Relaxed crystal structures

MgBeO2 (P63mc), relaxed in r2SCAN:
{"group": "P6_3mc", "cell": {"a": 2.979, "c": 9.734}, "sites": [["Mg", "2b", "1/3", "2/3", 0], ["Be", "2a", 0, 0, 0.243], ["O", "2a", 0, 0, 0.0798], ["O", "2b", "1/3", "2/3", 0.7989]]}

MgBeO2 (Pmn21), relaxed in r2SCAN:
{"group": "Pmn2_1", "cell": {"a": 2.846, "b": 10.597, "c": 4.405}, "sites": [["Be", "2a", 0, 0.0341, -0.016], ["O", "2a", 0, 0.0421, 0.3595], ["Be", "2a", 0, 0.1814, 0.5], ["O", "2a", 0, 0.1721, 0.8547], ["Mg", "2a", 0, 0.7105, 0.4468], ["O", "2a", 0, 0.7187, 0.9176], ["Mg", "2a", 0, 0.4299, 0.4334], ["O", "2a", 0, 0.4338, 0.9328]]}

MgBeO2 (Pmn21), relaxed in r2SCAN:
{"group": "Pmn2_1", "cell": {"a": 2.846, "b": 52.844, "c": 4.316}, "sites": [["Be", "2a", 0, 0.0072, 0.9863], ["O", "2a", 0, 0.0068, 0.3668], ["Be", "2a", 0, 0.0362, 0.4863], ["O", "2a", 0, 0.0367, 0.8668], ["Be", "2a", 0, 0.9493, 0.4862], ["O", "2a", 0, 0.9497, 0.8668], ["Be", "2a", 0, 0.9202, 0.9864], ["O", "2a", 0, 0.9199, 0.3668], ["Be", "2a", 0, 0.0941, 0.9861], ["O", "2a", 0, 0.0938, 0.3668], ["Be", "2a", 0, 0.1233, 0.4867], ["O", "2a", 0, 0.1235, 0.8667], ["Be", "2a", 0, 0.8624, 0.4855], ["O", "2a", 0, 0.8624, 0.8667], ["Be", "2a", 0, 0.833, 0.9884], ["O", "2a", 0, 0.8333, 0.3663], ["Be", "2a", 0, 0.1811, 0.984], ["O", "2a", 0, 0.1819, 0.3654], ["Be", "2a", 0, 0.2105, 0.5002], ["O", "2a", 0, 0.209, 0.8606], ["Mg", "2a", 0, 0.7674, 0.4429], ["O", "2a", 0, 0.7692, 0.9191], ["Mg", "2a", 0, 0.2608, 0.4317], ["O", "2a", 0, 0.2615, 0.9313], ["Mg", "2a", 0, 0.7109, 0.4313], ["O", "2a", 0, 0.7112, 0.9315], ["Mg", "2a", 0, 0.3171, 0.4314], ["O", "2a", 0, 0.3173, 0.9315], ["Mg", "2a", 0, 0.6547, 0.4315], ["O", "2a", 0, 0.6547, 0.9315], ["Mg", "2a", 0, 0.3734, 0.4315], ["O", "2a", 0, 0.3735, 0.9315], ["Mg", "2a", 0, 0.5984, 0.4315], ["O", "2a", 0, 0.5985, 0.9315], ["Mg", "2a", 0, 0.4297, 0.4315], ["O", "2a", 0, 0.4297, 0.9315], ["Mg", "2a", 0, 0.5422, 0.4315], ["O", "2a", 0, 0.5422, 0.9315], ["Mg", "2a", 0, 0.4859, 0.4315], ["O", "2a", 0, 0.4859, 0.9315]]}

MgBeO2 (Cmc21), relaxed in r2SCAN:
{"group": "Cmc2_1", "cell": {"a": 2.901, "b": 21.602, "c": 4.305}, "sites": [["Be", "4a", 0, 0.0324, 0], ["O", "4a", 0, 0.0398, 0.3779], ["Be", "4a", 0, 0.5734, 0.4996], ["O", "4a", 0, 0.5647, 0.878], ["Mg", "4a", 0, 0.6524, 0.9594], ["O", "4a", 0, 0.6491, 0.44], ["Mg", "4a", 0, 0.2128, 0.4512], ["O", "4a", 0, 0.2157, 0.9469]]}

MgBeO2 (Pca21), relaxed in r2SCAN:
{"group": "Pca2_1", "cell": {"a": 4.492, "b": 34.251, "c": 4.298}, "sites": [["Be", "4a", 0.0826, 0.02, -0.004], ["O", "4a", 0.0786, 0.0199, 0.3743], ["Be", "4a", 0.5825, 0.0597, -0.004], ["O", "4a", 0.5787, 0.0599, 0.3743], ["Be", "4a", 0.0826, 0.0998, -0.004], ["O", "4a", 0.0786, 0.0995, 0.3743], ["Be", "4a", 0.5824, 0.1394, -0.0039], ["O", "4a", 0.5804, 0.1402, 0.3735], ["Be", "4a", 0.0865, 0.1793, 0], ["O", "4a", 0.0817, 0.1775, 0.3711], ["Mg", "4a", -0.0209, 0.2313, 0.4437], ["O", "4a", 0.9869, 0.2297, 0.9328], ["Mg", "4a", 0.4952, 0.2902, 0.4385], ["O", "4a", 0.498, 0.2905, 0.9377], ["Mg", "4a", -0.0011, 0.3503, 0.438], ["O", "4a", -0.0003, 0.3502, 0.938], ["Mg", "4a", 0.4997, 0.4101, 0.438], ["O", "4a", 0.5, 0.4102, 0.938], ["Mg", "4a", -0.0001, 0.4701, 0.438], ["O", "4a", 0, 0.47, 0.938]]}

MgBeO2 (P41212), relaxed in r2SCAN:
{"group": "P4_12_12", "cell": {"a": 4.972, "c": 6.027}, "sites": [["Be", "4a", 0.1856, 0.1856, 0], ["Mg", "4a", 0.823, 0.823, 0], ["O", "8b", 0.347, 0.2822, 0.7774]]}

MgBeO2 (Pca21), relaxed in r2SCAN:
{"group": "Pca2_1", "cell": {"a": 4.578, "b": 13.596, "c": 4.318}, "sites": [["Be", "4a", 0.5823, 0.0488, 0.996], ["O", "4a", 0.5841, 0.0522, 0.3732], ["Be", "4a", 0.0869, 0.1492, 0], ["O", "4a", 0.0867, 0.1436, 0.3705], ["Mg", "4a", 0.9719, 0.2774, 0.4462], ["O", "4a", 0.9818, 0.2734, 0.9332], ["Mg", "4a", 0.4878, 0.4244, 0.44], ["O", "4a", 0.493, 0.4256, 0.9388]]}

MgBeO2 (Pmn21), relaxed in r2SCAN:
{"group": "Pmn2_1", "cell": {"a": 2.846, "b": 31.742, "c": 4.328}, "sites": [["Mg", "2a", 0, 0.0234, 0.0001], ["Mg", "2a", 0, 0.1171, 0], ["Mg", "2a", 0, 0.2107, 0.0001], ["Mg", "2a", 0, 0.7424, 0.0116], ["Mg", "2a", 0, 0.8363, -0.0001], ["Mg", "2a", 0, 0.9299, 0], ["Be", "2a", 0, 0.2945, 0.0685], ["Be", "2a", 0, 0.3433, 0.552], ["Be", "2a", 0, 0.4394, 0.0546], ["Be", "2a", 0, 0.4881, 0.5542], ["Be", "2a", 0, 0.5842, 0.0535], ["Be", "2a", 0, 0.6332, 0.5564], ["O", "2a", 0, 0.0233, 0.5], ["O", "2a", 0, 0.1168, 0.5], ["O", "2a", 0, 0.2097, 0.4997], ["O", "2a", 0, 0.2969, 0.428], ["O", "2a", 0, 0.342, 0.933], ["O", "2a", 0, 0.4392, 0.4343], ["O", "2a", 0, 0.4885, 0.9344], ["O", "2a", 0, 0.5842, 0.4343], ["O", "2a", 0, 0.6326, 0.9339], ["O", "2a", 0, 0.7394, 0.4871], ["O", "2a", 0, 0.8358, 0.5], ["O", "2a", 0, 0.9297, 0.5]]}
